Relaxed point defects in CdZn4Te5 (I-4)

Each is one defect in a periodic cell, named by the atoms that it adds and removes. Nearby atoms may have rearranged, and its site needn't be the most stable one. Unless it was free, the lattice is the bulk crystal's, which may come from another functional.

One Zn vacancy (Cd6Te30Zn23), relaxed in r2SCAN:
59
Lattice="4.8979 4.8979 9.3112 0 0 18.6223 4.8979 -14.6936 -9.3112" pbc="T T T"
Zn 4.002 -11.78 -6.237
Zn 6.826 -10.77 -3.098
Zn 2.989 -8.834 -3.1
Te 5.909 -12.651 -1.459
Te 3.873 -6.943 -1.456
Zn 5.903 -7.872 0
Te 6.976 -5.935 1.462
Te 2.857 -3.861 1.458
Te 4.905 -9.797 1.555
Zn 6.825 -10.772 3.136
Zn 2.979 -8.825 3.11
Cd 4.918 -4.905 3.09
Te 7.761 -8.763 4.586
Te 2.023 -1.031 4.58
Te 3.867 -6.939 4.745
Te 5.926 -12.661 4.757
Te 5.936 -2.856 4.751
Zn 3.957 -11.645 6.25
Zn 5.835 -7.93 6.249
Zn 3.914 -1.926 6.201
Te 6.951 -5.946 7.663
Te 2.848 -3.867 7.669
Te 5.005 -9.839 7.835
Te 4.89 0.004 7.759
Zn 3.04 -8.85 9.247
Cd 4.9 -4.922 9.307
Zn 6.82 -0.974 9.311
Zn 2.947 0.979 9.318
Cd 4.94 -14.613 9.386
Zn 8.791 -6.875 9.381
Te 7.679 -8.865 10.663
Te 2.009 -1.037 10.765
Te 6.009 -12.527 10.888
Te 3.865 -6.96 10.959
Te 5.925 -2.857 10.953
Te 3.865 2.866 10.951
Cd 9.709 -9.737 12.361
Zn 5.952 -7.899 12.36
Zn 3.899 -1.917 12.399
Zn 5.865 1.931 12.417
Te 6.954 -5.939 13.873
Te 2.849 -3.864 13.874
Te 4.909 -9.794 13.955
Te 4.889 -0.001 13.963
Cd 4.91 -4.898 15.512
Zn 6.818 -0.976 15.514
Zn 3.018 1.036 15.57
Cd 4.85 4.809 15.595
Te 7.779 -8.757 16.978
Te 2.035 -1.017 16.978
Te 5.937 -2.853 17.168
Te 3.727 2.887 17.27
Zn 5.795 1.948 18.548
Zn 3.918 -1.903 18.618
Te 4.884 0.014 20.184
Zn 6.818 -0.976 21.712
Zn 2.884 0.996 21.705
Te 3.863 2.862 23.357
Zn 5.861 1.942 24.828
